Relaxed point defects in HgZn7Mg24O32 (P-42m)

Each is one defect in a periodic cell, named by the atoms that it adds and removes. Nearby atoms may have rearranged, and its site needn't be the most stable one. Unless it was free, the lattice is the bulk crystal's, which may come from another functional.

O in place of one Zn atom (Hg2Mg48O65Zn13, charge -2), loosely relaxed in r2SCAN:
128
Lattice="6.0063 6.0063 0 -6.0063 6.0063 0 0 0 17.0252" pbc="T T T"
O -1.593 1.601 0
O 1.602 1.603 0.001
Mg 0.002 3.013 -0.002
O 1.599 4.42 0.003
Mg -2.995 6.011 -0.001
Hg 0.004 6.012 0
Mg 3.005 6.012 0
O -1.588 7.605 0.003
O 1.597 7.606 0
O 0.004 3.021 2.098
O -2.995 6.021 2.101
O 3.002 6.018 2.106
O 0.001 9.024 2.101
Mg -1.522 1.544 2.162
Mg 1.535 1.543 2.151
O -3.003 3.023 2.204
O 3.014 3.024 2.212
Mg -4.481 4.503 2.164
Mg -1.514 4.505 2.163
Mg 1.516 4.502 2.179
Mg 4.49 4.499 2.153
Mg -1.514 7.536 2.182
Mg 1.517 7.54 2.156
O 0.001 0.02 2.283
O 0 6.023 2.306
O -1.511 1.542 4.226
O 1.529 1.547 4.186
O -4.5 4.516 4.233
O -1.506 4.525 4.214
O 4.498 4.518 4.204
O 1.491 7.54 4.198
Mg 0.028 0.052 4.252
Mg -3.005 3.033 4.288
Mg 0.003 3.017 4.296
Mg 2.997 3.009 4.3
O 1.508 4.518 4.258
Mg -3.015 6.026 4.304
Mg -0.006 6.02 4.316
Mg 2.991 6.052 4.27
O -1.503 7.531 4.272
Mg 0.014 9.025 4.283
O 0.04 0.085 6.167
O -3.015 3.045 6.296
O 3.031 3.049 6.341
Zn 4.551 4.585 6.276
O -0.013 6.014 6.333
O 2.941 6.09 6.314
Mg -1.468 1.493 6.414
O 0.01 3.045 6.38
Zn -1.531 4.515 6.417
Mg 1.513 4.54 6.384
Mg -4.571 4.583 6.437
O -3.014 6.036 6.388
Mg -1.504 7.523 6.415
Zn 1.508 7.551 6.39
O 0.006 9.016 6.39
Zn 1.432 1.473 6.487
O 4.72 5.188 8.127
O -1.61 1.695 8.448
Zn 2.911 2.942 8.469
Mg -0.011 2.964 8.506
Zn -2.992 3.051 8.519
O 1.534 4.543 8.461
Mg -3.063 5.998 8.52
Zn 0.003 5.988 8.532
Mg 3.006 6.121 8.478
O -1.484 7.414 8.484
Mg 0.087 8.968 8.527
O 1.596 10.407 8.475
O 1.552 1.567 8.558
O -1.457 4.545 8.552
O 1.47 7.473 8.57
O -1.544 9.986 8.919
Zn -1.415 1.421 10.477
Zn 1.444 10.537 10.533
O 0.014 3.001 10.633
Mg -1.504 4.488 10.627
Zn 1.542 4.487 10.608
O -3.005 5.992 10.642
O 3.032 5.994 10.636
Mg -4.541 7.46 10.609
Zn -1.518 7.537 10.602
O -2.981 2.985 10.701
O 0.017 5.99 10.698
Mg 1.536 7.502 10.659
O 0.056 8.951 10.718
O -3.041 8.965 10.774
Mg -1.456 10.525 10.768
O 0.006 11.99 10.799
Mg -2.986 2.996 12.713
Mg 0 2.987 12.717
Mg -3.007 5.996 12.721
Mg 0.004 5.998 12.708
Mg 3.018 6.016 12.743
O -1.499 1.503 12.822
O -4.484 4.489 12.824
O -1.495 4.497 12.755
O 1.51 4.5 12.812
Mg -5.987 6.015 12.754
O -4.498 7.505 12.793
O -1.5 7.498 12.816
O 1.526 7.492 12.778
Mg -3.013 8.99 12.758
Mg 0.028 8.993 12.755
O -1.504 10.496 12.805
O -5.999 6 14.738
O 0.006 6.002 14.719
O -2.994 3.003 14.807
Mg -1.51 4.49 14.836
O -3 9.006 14.82
Mg -1.512 1.524 14.86
O 0.006 3.007 14.924
Mg -4.472 4.485 14.861
Mg 1.52 4.491 14.858
O -2.993 6.007 14.924
O 3.008 6.007 14.927
Mg -4.484 7.524 14.858
Mg -1.51 7.516 14.86
Mg 1.527 7.519 14.85
O 0.009 9.003 14.921
Mg -1.515 10.492 14.86
Hg 0.005 0.009 17.021
Zn -2.998 3.01 17.011
Zn 3.008 3.009 17.02
O -4.406 4.416 17.023
O -1.59 4.421 17.02
O 4.414 4.417 17.023
Mg 0.003 9.015 17.023

O in place of one Zn atom (Hg2Mg48O65Zn13, charge -4), relaxed in r2SCAN:
128
Lattice="6.0063 6.0063 0 -6.0063 6.0063 0 0 0 17.0252" pbc="T T T"
O -1.51 1.735 0.002
Zn -2.978 3.036 0.016
O -1.868 4.652 0.009
Hg 5.818 5.83 0.036
Mg 2.959 5.971 0.014
O 1.627 7.56 0.02
Mg 0.55 2.635 0.064
O -1.443 7.537 0.086
O 1.592 4.43 0.167
O -4.732 7.003 0.812
Mg -1.529 4.531 2.094
Mg -4.513 4.608 2.107
Mg -1.528 7.514 2.14
Mg 1.505 7.523 2.128
Mg -1.445 1.507 2.162
Mg 1.521 4.471 2.198
O 2.996 6.012 2.176
O -0.009 9 2.185
Mg -1.584 10.427 2.154
O -2.997 3.009 2.286
O 0.009 3.028 2.276
O -2.939 5.999 2.392
O 0.018 6.014 2.373
O -3 9.004 2.44
O 5.822 5.862 2.522
Mg -4.4 7.547 2.493
Mg -3.008 3.016 4.284
Mg -0.031 3.033 4.326
Mg -0.001 6.018 4.324
Mg 3.008 6.018 4.276
O 1.513 7.521 4.301
Mg 0.003 9.018 4.27
O -1.522 1.521 4.384
O 1.487 1.504 4.435
O -1.493 4.494 4.365
O 1.504 4.519 4.385
O 4.47 4.479 4.408
Mg -2.962 5.972 4.362
Mg 5.968 5.968 4.399
O -1.482 7.518 4.407
Mg -2.975 9.026 4.394
O 1.504 10.498 4.393
O -0.006 0.009 6.428
Mg -1.519 1.524 6.408
Zn 1.497 1.516 6.436
O -3.005 3.013 6.405
O -0.003 3.022 6.445
O 2.998 3.01 6.438
Zn -1.497 4.507 6.41
Mg 1.5 4.53 6.407
Zn 4.499 4.514 6.419
O 0.011 6.023 6.406
O 2.993 6.031 6.433
Mg -1.482 7.517 6.417
Zn 1.51 7.536 6.374
O 0.012 9.012 6.44
Mg 1.508 10.503 6.412
O -2.993 6.009 6.45
Zn 0.004 0.033 8.495
O -1.505 1.53 8.454
O 1.506 1.52 8.517
Zn -3.002 3.023 8.514
Mg -0.008 3.023 8.503
Zn 3.005 3.035 8.492
O -4.497 4.518 8.455
O -1.498 4.519 8.531
O 1.5 4.53 8.454
O 4.515 4.53 8.51
Mg -2.999 6.008 8.502
Zn 0.017 6.03 8.493
Mg 3.002 6.044 8.495
O -1.492 7.519 8.462
O 1.51 7.53 8.531
Mg 0.023 9.023 8.496
O 0.024 0.043 10.545
O -0.008 3.013 10.55
O 3.006 3.032 10.517
Mg 4.533 4.552 10.546
O -3.011 6.002 10.543
O 3.019 6.049 10.538
O 0.031 9.035 10.538
Zn -1.509 1.532 10.636
Mg 1.502 1.52 10.563
O -2.995 3.015 10.604
Zn -4.492 4.503 10.623
Mg -1.492 4.516 10.599
Zn 1.501 4.554 10.586
O 0.014 6.019 10.568
Zn -1.462 7.513 10.564
Mg 1.513 7.522 10.62
Mg 3.043 3.053 12.515
O 4.58 4.604 12.503
O -1.495 7.512 12.53
O 1.502 1.52 12.571
O -1.499 4.516 12.623
O 1.501 4.538 12.58
Mg 5.992 6.011 12.606
O -1.505 1.534 12.698
Mg -3 3.01 12.723
Mg 0.014 3.092 12.724
O -4.495 4.502 12.673
Mg -2.945 6.008 12.676
Mg 0.002 6.028 12.719
O 1.516 7.516 12.669
Mg 2.992 5.972 12.785
Mg -0.041 9.01 12.755
O -2.616 9.243 14.307
Mg -4.588 7.351 14.545
O 5.981 6.024 14.593
O -0.195 6.22 14.644
O -2.994 2.999 14.728
O -3.051 5.95 14.707
O -0.023 3.064 14.767
Mg -1.405 10.58 14.809
Mg -1.507 1.597 14.897
Mg -4.445 4.452 14.892
Mg -1.502 4.565 14.882
O 3.021 6.032 14.907
Mg 1.461 7.481 14.869
O 0.068 9.063 14.858
Mg -1.736 7.684 15.039
Mg 1.923 3.923 15.277
O -3.858 8.121 16.02
Hg -0.002 5.844 16.92
Mg -3.139 6.403 16.937
O 4.327 4.376 16.967
Mg -0.03 8.948 17.021
O 1.522 10.304 17.004

O in place of one Zn atom (Hg2Mg48O65Zn13, charge -3, atomic moments summing to 0.9 μB), loosely relaxed in r2SCAN:
128
Lattice="6.0063 6.0063 0 -6.0063 6.0063 0 0 0 17.0252" pbc="T T T"
Mg 0.292 2.858 0.006
Zn -2.986 3.024 0.009
O -1.683 4.472 0.002
Mg 2.981 5.976 0.017
O 1.627 7.617 0.014
Mg -0.044 8.98 0.007
Hg -0.148 11.863 0.032
O 1.548 4.513 0.105
O -1.483 7.538 0.07
O -4.71 7.243 0.547
Mg 4.435 4.438 2.149
Mg -1.508 4.512 2.121
Mg -1.553 7.542 2.144
Mg 1.505 7.517 2.145
Mg -1.475 1.516 2.162
O -0.01 3.032 2.24
Mg -4.498 4.531 2.155
Mg 1.537 4.459 2.165
O 3.011 6.013 2.173
O -0.004 9.015 2.172
O -3.004 3.004 2.292
O -2.974 5.993 2.27
O 2.997 2.998 2.406
O 0.01 6.021 2.389
Mg -4.468 7.527 2.37
O 5.943 5.949 2.464
Mg -3.002 3.009 4.295
Mg -0.017 3.03 4.309
O -1.503 4.501 4.336
Mg -2.977 5.991 4.315
Mg 0.002 6.014 4.33
Mg 3.006 6.012 4.28
O 1.513 7.521 4.302
Mg 0 9.012 4.279
O -1.514 1.515 4.364
O 1.496 1.502 4.38
O 1.507 4.515 4.372
O 4.49 4.494 4.356
Mg 5.984 5.985 4.373
O -1.493 7.516 4.379
Mg -2.99 9.021 4.36
O 1.51 10.499 4.366
O 0.002 0.005 6.413
Mg -1.509 1.516 6.403
Zn 1.505 1.512 6.413
O -2.999 3.01 6.4
O -0.001 3.016 6.435
O 3.006 3.01 6.42
Mg -4.495 4.5 6.403
Zn -1.499 4.511 6.403
Mg 1.504 4.521 6.405
Zn 4.506 4.512 6.406
O -2.995 6.009 6.436
O 0.01 6.019 6.403
O 3.002 6.021 6.43
Mg -1.489 7.514 6.408
Zn 1.515 7.528 6.386
O 0.01 9.012 6.432
Zn 0.012 0.019 8.495
O -1.499 1.517 8.462
O 1.509 1.512 8.528
Zn -2.994 3.015 8.51
Mg 0.001 3.015 8.505
Zn 3.012 3.023 8.494
O -4.494 4.511 8.462
O -1.494 4.515 8.538
O 1.505 4.52 8.465
O 4.518 4.522 8.525
Mg -2.996 6.009 8.504
Zn 0.019 6.022 8.498
Mg 3.008 6.027 8.503
O -1.489 7.514 8.47
O 1.513 7.522 8.539
Mg 0.019 9.018 8.502
O 0.017 0.022 10.577
Zn -1.506 1.522 10.628
Mg 1.503 1.508 10.586
O -2.995 3.01 10.615
O -0.002 3.008 10.571
O 3.009 3.019 10.552
Zn -4.487 4.501 10.623
Mg -1.495 4.511 10.608
Zn 1.502 4.538 10.611
Mg 4.527 4.532 10.576
O -3.003 6.003 10.567
O 0.013 6.013 10.596
O 3.016 6.03 10.57
Zn -1.468 7.508 10.597
Mg 1.514 7.518 10.622
O 0.024 9.025 10.566
O 1.502 1.506 12.612
O 1.5 4.518 12.648
O 4.552 4.556 12.578
Mg 5.992 5.997 12.639
O -1.491 7.507 12.612
Mg -2.97 9.039 12.563
O -1.508 1.515 12.711
Mg -2.999 3.005 12.724
Mg -0.001 3.054 12.722
O -4.493 4.499 12.701
O -1.503 4.506 12.65
Mg -2.96 6 12.703
Mg 0.006 6.013 12.714
O 1.514 7.515 12.678
Mg -0.014 9.005 12.744
Mg 2.994 5.986 12.761
O -2.764 9.16 14.409
O -0.006 0.008 14.616
Mg -4.557 7.415 14.615
O -0.094 6.106 14.652
O 3.002 9.001 14.731
O -0.032 3.025 14.799
O -3.028 5.978 14.783
Mg -1.461 10.525 14.835
Mg -1.525 1.551 14.885
Mg -4.462 4.469 14.884
Mg -1.494 4.534 14.888
O 3.006 6.003 14.89
Mg 1.479 7.487 14.867
O 0.034 9.034 14.871
Mg -1.648 7.623 14.983
Mg 1.736 4.196 15.098
O 2.222 2.278 16.083
O -1.575 1.661 17.018
O 4.37 4.391 16.998
Hg -0.009 5.969 16.996
Mg -3.089 6.239 17.013
O 1.606 10.393 17.018

Mg in place of one O atom (Hg2Mg49O63Zn14, charge +2), loosely relaxed in r2SCAN:
128
Lattice="6.0063 6.0063 0 -6.0063 6.0063 0 0 0 17.0252" pbc="T T T"
O -1.572 7.545 0.024
O -1.602 4.202 0.208
Hg -0.024 0.034 0.828
Mg -1.605 2.472 1.314
O 2.924 5.953 2.046
Mg -1.611 10.195 1.969
Mg 1.609 1.612 2.141
O -3.012 6.006 2.148
Mg 1.525 7.49 2.145
O 0.016 8.98 2.112
Mg 1.632 10.37 2.146
O 0.026 3.038 2.168
Mg 1.494 4.499 2.157
Mg -1.492 7.487 2.167
Mg -1.48 4.682 2.299
O 0.007 6.028 2.334
O -3.025 8.967 2.265
O 2.979 8.978 2.378
Mg 4.508 6.52 2.881
O 4.584 4.766 3.981
O -4.55 7.452 4.215
Mg -0.009 2.989 4.326
Mg 2.964 2.97 4.304
O -4.505 4.506 4.293
O -1.501 4.518 4.306
O 1.499 4.471 4.325
Mg -3.004 6.01 4.325
O -1.511 7.548 4.29
O 1.506 7.486 4.305
Mg 0.016 9.017 4.273
Mg -0.005 6.024 4.358
Mg 3.014 8.983 4.368
O -1.477 1.483 4.463
Mg 2.828 5.947 4.528
Mg -5.839 5.952 4.617
O -2.979 9.026 6.326
O 0.027 2.97 6.427
Zn -1.484 4.499 6.436
O -3.019 6.015 6.399
O 0.008 6.006 6.386
Mg -1.498 7.517 6.407
O -0.021 9.045 6.375
O 3.003 8.995 6.401
Mg -1.497 1.496 6.495
Mg 1.481 4.464 6.463
O 3.016 5.955 6.478
Zn -4.467 7.525 6.502
Zn 1.473 7.522 6.472
Mg 1.542 10.467 6.479
O 0.01 11.97 6.509
Zn -1.506 10.482 6.567
Mg 0.009 2.99 8.549
O -1.489 4.497 8.528
O 1.515 4.476 8.49
Mg -2.986 5.998 8.532
Zn 0.003 5.992 8.542
O -1.495 7.508 8.455
O 1.497 7.497 8.54
O 4.511 7.496 8.507
O 1.522 10.483 8.498
Zn -2.985 2.985 8.556
Zn -5.978 5.991 8.589
Mg 3.001 5.99 8.561
O -4.48 7.506 8.56
Zn -2.985 8.988 8.571
Mg 0.004 8.996 8.554
O -1.498 10.486 8.595
O 0.012 2.988 10.607
Mg -1.493 4.493 10.612
Zn 1.518 4.48 10.621
O -5.989 5.99 10.643
O -2.988 5.996 10.599
O 0.008 5.995 10.62
O 3.007 5.993 10.614
Mg -4.486 7.496 10.638
Zn -1.489 7.491 10.623
Mg 1.506 7.497 10.622
Zn 4.517 7.486 10.628
O 0.006 8.99 10.616
O 3.013 8.994 10.631
Zn 1.517 10.489 10.627
O -2.986 8.987 10.655
Mg -1.494 10.492 10.651
O -1.493 1.493 12.724
Mg 0.022 2.988 12.681
O -4.494 4.497 12.734
O -1.495 4.498 12.667
O 1.518 4.492 12.714
Mg -2.995 5.997 12.686
Mg 0.008 6 12.653
Mg 3.016 5.992 12.693
O -4.482 7.492 12.713
O -1.496 7.493 12.743
O 1.505 7.497 12.687
Mg -2.985 8.993 12.712
Mg 0.004 9.002 12.707
Mg 3.002 9 12.668
O -1.493 10.494 12.718
Mg 0.012 11.997 12.693
O -2.998 3.017 14.676
Mg -1.493 4.489 14.682
Mg 1.552 4.498 14.742
O -5.988 5.997 14.713
O 0.004 5.984 14.668
Mg 1.504 7.485 14.741
O 0.026 3.036 14.788
O 2.986 5.99 14.825
Mg -4.504 7.439 14.803
Mg 4.56 7.441 14.764
Mg -1.503 7.502 14.795
O -2.992 8.984 14.766
Mg -1.455 10.533 14.834
Mg 1.442 10.568 14.806
O -2.956 5.965 14.891
O 0.018 8.976 14.862
Zn 2.867 9.062 16.588
O -1.54 1.539 16.74
Mg 0.183 2.989 16.75
Zn -2.983 8.979 16.831
Mg 3.036 6.004 16.915
Mg 0.025 9.016 16.944
O 1.598 4.42 16.976
O -4.467 4.472 16.985
Mg -3.058 5.997 16.991
Hg -0.026 5.953 16.963
O -4.416 7.571 16.956
O 1.622 7.604 17.012
O -1.567 10.394 16.954

Mg in place of one O atom (Hg2Mg49O63Zn14, charge +4), loosely relaxed in r2SCAN:
128
Lattice="6.0063 6.0063 0 -6.0063 6.0063 0 0 0 17.0252" pbc="T T T"
O -1.588 7.58 0.048
O 1.588 4.398 0.111
Hg 5.977 6.023 0.103
O 1.696 7.639 0.093
O 1.523 10.484 0.071
O -1.645 4.255 0.155
Mg -2.017 2.086 1.352
O 3.364 6.249 2.009
Mg -4.329 7.607 2.03
Mg -1.631 10.318 2.016
O -0.196 2.594 2.062
O -3.045 6.014 2.114
O -0.011 9.021 2.105
Mg -1.576 4.546 2.236
Mg 1.472 4.468 2.178
Mg -1.489 7.499 2.171
Mg 1.496 7.547 2.214
Mg 1.579 10.409 2.19
O 2.961 3.029 2.263
O 0.034 5.95 2.273
O 2.911 9.1 2.413
Mg 5.106 6.792 2.948
O 4.823 4.916 3.849
O 1.285 1.335 4.006
O 1.54 4.46 4.23
O -1.54 7.547 4.245
Mg 2.892 2.896 4.292
O -4.456 4.477 4.342
O -1.463 4.512 4.27
Mg -2.988 5.969 4.307
Mg 0.013 5.999 4.331
O 1.496 7.469 4.265
Mg 0.021 9.027 4.282
Mg -0.056 2.982 4.399
Mg 3.013 6.033 4.399
Mg 3.015 8.989 4.397
O -1.529 1.543 4.528
Mg -5.754 5.855 4.786
O -2.994 9.003 6.273
O 0.067 2.968 6.429
Mg 1.521 4.482 6.44
O 3.043 5.929 6.417
O -3.04 6.032 6.377
O 0.013 5.997 6.352
Mg -1.5 7.512 6.401
Zn 1.494 7.479 6.443
O 3.011 8.993 6.428
O -0.033 9.055 6.356
Zn -1.471 4.506 6.455
Mg 4.507 7.501 6.523
Mg 1.577 10.429 6.541
Zn -4.46 7.529 6.619
Zn -1.518 10.467 6.604
O 0.026 11.981 6.613
O -1.503 7.508 8.448
O -1.482 4.506 8.525
O 1.526 4.475 8.48
Zn 0.01 5.988 8.54
O 1.492 7.481 8.518
O 4.503 7.5 8.524
O 1.53 10.473 8.53
Mg 0.013 3.002 8.564
Mg -2.978 5.997 8.556
Mg 2.998 5.985 8.56
O -4.471 7.511 8.612
Zn -2.987 8.988 8.627
Mg 0.002 8.98 8.557
Zn 3.02 8.98 8.563
O -1.511 10.469 8.605
Zn 0.017 11.987 8.64
O 0.009 2.995 10.623
Mg -1.492 4.495 10.614
Zn 1.511 4.483 10.62
O -2.984 5.998 10.62
O 0.004 5.995 10.63
O 3 5.988 10.621
Zn -1.491 7.486 10.62
Mg 1.503 7.49 10.615
Zn 4.509 7.489 10.621
O -0.001 8.981 10.621
O 3.01 8.993 10.634
Zn 1.515 10.484 10.622
Mg -4.489 7.499 10.657
O -2.988 8.988 10.688
Mg -1.5 10.489 10.655
O 0.01 11.995 10.665
Mg 2.998 9.006 12.646
Mg 0.014 3.001 12.679
O -1.499 4.502 12.691
O 1.509 4.492 12.738
Mg -2.992 6.003 12.678
Mg 0.002 6.002 12.653
Mg 2.999 5.988 12.68
O -4.494 7.494 12.739
O 1.499 7.499 12.698
O 4.509 7.498 12.731
Mg -2.992 8.994 12.708
Mg -0.003 8.993 12.684
O -1.495 10.496 12.738
O 1.499 10.509 12.733
Mg 0.004 12.002 12.686
O -1.499 7.499 12.775
O -3.023 3.023 14.671
Mg -1.492 4.501 14.697
Mg 1.515 4.488 14.741
O 0.001 5.996 14.709
Mg 1.497 7.492 14.717
Mg 4.517 7.486 14.712
Mg 1.461 10.546 14.732
O 0.021 3.039 14.847
Mg -4.494 7.491 14.784
Mg -1.507 7.507 14.801
O -3.001 8.998 14.803
Mg -1.497 10.498 14.787
O 0.009 11.999 14.764
O -2.982 5.97 14.921
O 2.963 5.979 14.855
O 0.023 8.99 14.916
Zn 2.855 9.135 16.561
O 4.448 7.562 16.671
Zn -2.999 8.994 16.836
Mg 0.031 2.994 16.874
Mg 2.993 5.989 16.899
Mg -2.991 5.982 17.001
Hg -0.012 5.985 16.951
O -4.416 7.575 17.004
Mg 0.014 8.982 16.997
O -1.587 10.415 17.005

Mg in place of one O atom (Hg2Mg49O63Zn14, charge +3, atomic moments summing to 0.7 μB), relaxed in r2SCAN:
128
Lattice="6.0063 6.0063 0 -6.0063 6.0063 0 0 0 17.0252" pbc="T T T"
O -1.583 7.577 0.031
O -1.625 4.276 0.13
O 1.588 4.408 0.09
O 1.684 7.619 0.077
Hg 5.982 6.02 0.463
Mg -2.008 2.08 1.376
Mg -4.355 7.602 2.045
Mg -1.614 10.297 2.01
O -0.202 2.678 2.108
O -3.024 6.017 2.109
O 3.262 6.227 2.055
O -0.014 9.007 2.098
Mg 1.567 10.435 2.146
Mg -1.552 4.539 2.222
Mg 1.504 4.506 2.169
Mg -1.493 7.486 2.158
Mg 1.481 7.548 2.203
O 2.959 3.024 2.258
O 0.035 5.959 2.29
O 2.894 9.111 2.397
Mg 5.062 6.71 2.917
O 4.762 4.856 3.917
O 1.346 1.372 4.076
O 1.536 4.47 4.244
Mg 2.906 2.911 4.289
O -4.468 4.49 4.34
O -1.473 4.511 4.275
Mg -2.989 5.977 4.296
Mg 0.008 6.004 4.328
O -1.533 7.546 4.254
O 1.496 7.482 4.276
Mg 0.012 9.034 4.275
Mg -0.047 2.978 4.356
Mg 2.991 6.022 4.396
Mg 3.012 8.995 4.376
O -1.512 1.518 4.503
Mg -5.766 5.872 4.769
O -2.991 9.007 6.285
O 0.056 2.971 6.418
Zn -1.472 4.504 6.438
Mg 1.516 4.482 6.432
O 3.039 5.938 6.423
O -3.031 6.027 6.384
O 0.011 5.999 6.356
Mg -1.499 7.513 6.4
Zn 1.492 7.485 6.436
O 3.012 8.991 6.415
O -0.028 9.052 6.365
Mg 4.507 7.503 6.51
Mg 1.576 10.435 6.527
Zn -4.459 7.53 6.586
Zn -1.517 10.47 6.585
O 0.026 11.982 6.603
O -1.482 4.504 8.523
O 1.525 4.476 8.477
Zn 0.01 5.989 8.537
O -1.501 7.507 8.452
O 1.495 7.484 8.52
O 4.505 7.501 8.519
O 1.531 10.475 8.525
Mg 0.014 3.001 8.555
Mg -2.979 5.998 8.55
Mg 3 5.986 8.557
O -4.471 7.512 8.6
Zn -2.986 8.99 8.618
Mg 0.004 8.984 8.553
Zn 3.021 8.984 8.56
O -1.508 10.474 8.602
Zn 0.019 11.989 8.635
O 0.01 2.993 10.617
Mg -1.492 4.494 10.616
Zn 1.513 4.483 10.622
O -2.987 5.997 10.618
O 0.006 5.995 10.625
O 3.003 5.988 10.618
Zn -1.491 7.487 10.627
Mg 1.504 7.492 10.617
Zn 4.512 7.488 10.63
O 0.001 8.984 10.62
O 3.01 8.994 10.634
Zn 1.515 10.487 10.636
Mg -4.489 7.497 10.659
O -2.989 8.989 10.683
Mg -1.498 10.49 10.66
O 0.011 11.996 10.668
Mg 0.015 2.996 12.687
O -1.496 4.501 12.683
O 1.51 4.491 12.728
Mg -2.996 6.001 12.696
Mg 0.002 6 12.655
Mg 3.003 5.988 12.689
O -4.495 7.495 12.736
O 1.5 7.497 12.688
O 4.513 7.495 12.731
Mg -2.992 8.994 12.717
Mg -0.001 8.998 12.699
Mg 3 9.006 12.656
O -1.495 10.497 12.736
O 1.5 10.509 12.745
Mg 0.008 11.999 12.713
O -1.499 7.499 12.761
O -3.013 3.012 14.656
Mg -1.493 4.498 14.703
Mg 1.518 4.485 14.744
O 0.005 5.993 14.688
Mg 1.502 7.491 14.715
Mg 4.542 7.464 14.733
O 0.021 3.042 14.836
O 2.963 5.978 14.84
Mg -4.514 7.475 14.811
Mg -1.51 7.508 14.799
O -3.001 9 14.79
Mg -1.475 10.515 14.812
Mg 1.448 10.559 14.785
O 0.007 12.002 14.785
O -2.97 5.979 14.898
O 0.017 8.974 14.89
Zn 2.89 9.1 16.552
O 4.438 7.568 16.682
Zn -3 8.993 16.833
Mg 0.031 2.984 16.87
Hg -0.011 5.987 16.946
Mg 3.01 5.988 16.884
Mg -3.007 5.979 16.98
O -4.415 7.591 16.975
Mg 0.024 8.996 16.968
O -1.595 10.407 16.973
O 1.551 10.456 16.976

Hg in place of one O atom (Hg3Mg48O63Zn14, charge +2), loosely relaxed in r2SCAN:
128
Lattice="6.0063 6.0063 0 -6.0063 6.0063 0 0 0 17.0252" pbc="T T T"
O -4.411 4.41 -0.001
O 4.408 7.601 -0.001
Mg 1.503 1.503 2.092
O 0.001 3.003 2.121
O 3.001 3.003 2.135
Mg -4.484 4.483 2.138
Mg -1.525 4.482 2.129
Mg 1.502 4.503 2.101
Mg 4.501 4.502 2.092
O -3.003 6.008 2.122
O 3.001 6.004 2.122
Mg -1.504 7.51 2.1
Mg 1.523 7.53 2.129
Mg 4.481 7.529 2.137
O -0.003 9.008 2.121
O 3.002 9.009 2.24
O -0.001 6.006 2.292
O 6.005 6.006 2.29
Mg 3.002 3.002 4.043
Mg -0.001 0 4.237
O 1.511 1.513 4.236
Mg -0.007 3.004 4.24
O 4.492 4.492 4.237
Mg -3.004 6.002 4.24
Mg 0 6.006 4.237
Mg 3.003 6.01 4.241
Mg 0.004 9.009 4.241
O -1.5 1.5 4.296
Mg -3.004 3.003 4.263
O -1.501 4.506 4.266
O 1.513 4.492 4.283
O -1.515 7.52 4.282
O 1.5 7.507 4.266
O 1.499 10.512 4.297
O -0.002 0.001 6.345
Zn 1.318 1.322 6.323
Mg 1.3 4.699 6.334
Zn 4.682 4.686 6.323
O -0.001 6.007 6.334
Mg -1.302 7.31 6.333
Mg -1.536 1.537 6.379
O 0.012 3.002 6.389
Zn -1.541 4.473 6.384
O -3.008 6.022 6.39
O 3.005 5.992 6.39
Zn 1.538 7.541 6.384
O -0.016 9.012 6.389
O 3.001 9.01 6.382
Mg 1.532 10.477 6.379
Hg 3.004 3.007 6.604
O 1.517 4.486 8.436
O -1.522 7.526 8.435
Mg 0.011 3.001 8.521
O -1.488 4.52 8.523
Mg -3.008 6.02 8.521
Mg 3.003 5.992 8.522
O 1.483 7.491 8.523
O 4.52 7.489 8.46
Mg -0.016 9.011 8.521
Zn 3 9.009 8.544
O 1.48 10.53 8.46
O 1.515 1.518 8.572
O 4.485 4.486 8.572
Zn -0.003 6.005 8.578
Zn 6.003 6.006 8.62
Zn 2.999 3.003 8.972
O 0.013 3.01 10.618
Mg -1.51 4.498 10.645
O -2.997 6.021 10.617
O -0.002 6.005 10.649
O 2.992 5.988 10.617
Mg 1.506 7.513 10.645
O -0.019 8.998 10.617
O 3.001 9.009 10.624
Mg 1.472 1.474 10.714
Zn 1.468 4.533 10.735
Mg 4.529 4.53 10.714
O 6.004 6.005 10.675
Zn -1.473 7.475 10.735
Zn 4.487 7.52 10.66
Zn 1.512 10.495 10.66
O 3 3.001 10.825
O -1.508 4.499 12.717
Mg -0.002 6.006 12.732
Mg 6.005 6.006 12.737
O 1.505 7.513 12.717
Mg 3.002 9.009 12.738
O 1.496 1.497 12.754
Mg -0.009 3.003 12.766
Mg 3.001 3.003 12.804
O 1.498 4.507 12.791
O 4.507 4.509 12.754
Mg -3.004 5.999 12.766
Mg 3.001 6.013 12.766
O -1.501 7.505 12.79
O 4.496 7.515 12.754
Mg 0.005 9.009 12.766
O 1.508 10.503 12.754
O -0.002 6.006 14.699
O 6.005 6.006 14.701
O 3.001 3.003 14.805
Mg -1.52 4.488 14.844
Mg 1.517 7.524 14.844
O 3.002 9.009 14.78
Mg 1.508 1.509 14.856
O -0.008 3.003 14.892
Mg -4.488 4.487 14.86
Mg 1.509 4.496 14.871
Mg 4.495 4.497 14.856
O -3.005 6 14.891
O 3.002 6.013 14.891
Mg -1.512 7.517 14.87
Mg 4.485 7.526 14.86
O 0.005 9.009 14.892
O 1.589 1.589 17.01
Zn -3.004 3.003 16.988
Mg -0.01 3.003 17.005
Zn 3.002 3.003 16.977
O -1.598 4.412 17.022
O 1.589 4.417 17.012
O 4.415 4.417 17.01
Mg -3.005 5.998 17.005
Hg -0.002 6.006 16.995
Mg 3.002 6.014 17.005
Hg 6.005 6.006 16.994
O -1.592 7.595 17.011
O 1.595 7.601 17.022
Mg 0.006 9.009 17.005
